Computed properties of ScAl3GeO8 (Cm)

ScAl3GeO8 was built from Al4GeO8 (C2/m; itself a constructed crystal) by replacing 25% of the Al by Sc in an ordered pattern.

r2SCAN: meta-GGA DFT, gave the structure
HSE06: hybrid DFT, at the r2SCAN geometry
PBEsol: plane-wave DFT, relaxed for itself
MACE-MPA-0+D3(BJ): machine-learned potential, relaxed for itself

Computing times, on virtual CPUs of a shared AMD EPYC server
Method | k-points | One run
r2SCAN | 9×9×9 | 3.4 min on 1 CPU
PBEsol | 9×9×9 | 2.4 min on 1 CPU
HSE06 | 5×5×5 | 1.8 min on 2 CPUs
MACE-MPA-0+D3(BJ) | n/a | under 1 s on 1 CPU
One run is the wall time to compute the 13-atom cell from scratch, at fixed geometry with those k-points, plus any analysis of its bands, orbitals and charges, which differs between methods.

The crystal is monoclinic (Cm). Its primitive cell in fractional coordinates:
a, b, c = 2.979, 6.236, 7.876 Å; α, β, γ = 81.85°, 100.9°, 103.82°
O 0.9073 0.5101 0.3046
O 0.1051 0.5169 0.6932
O 0.8275 0.8726 0.7824
O 0.1541 0.105 0.2032
O 0.6451 0.8197 0.4705
O 0.3614 0.1658 0.557
O 0.5499 0.1855 0.9143
O 0.4406 0.8056 0.0756
Sc 0.7667 0.1704 0.3629
Al 0.2377 0.834 0.6415
Al 0.5388 0.3601 0.7174
Al 0.4744 0.6625 0.2864
Ge 0.9913 0.9918 0.9909

Sc has 6 O at 2.00 to 2.20 Å; Ge has 6 O at 1.83 to 1.95 Å.

At 0 K, r2SCAN finds no imaginary vibration at the zone centre.

Property | r2SCAN | HSE06 | PBEsol | MACE-MPA-0+D3(BJ)
Band gap (eV) | 4.23 | 5.48 | 3.50 | n/a
Formation energy (eV/atom) | −3.031 | n/a | −2.841 | −2.995
Volume per atom (Å³) | 10.68 | n/a | 10.71 | 10.82
Mean static permittivity | 9.6 | n/a | 10.3 | n/a
Bulk modulus (GPa) | n/a | n/a | 167 | 165
Harmonic-mean electron mass (m_e) | 0.743 | n/a | 0.622 | n/a

In r2SCAN the gap is nearly direct; the valence edge is mainly O p.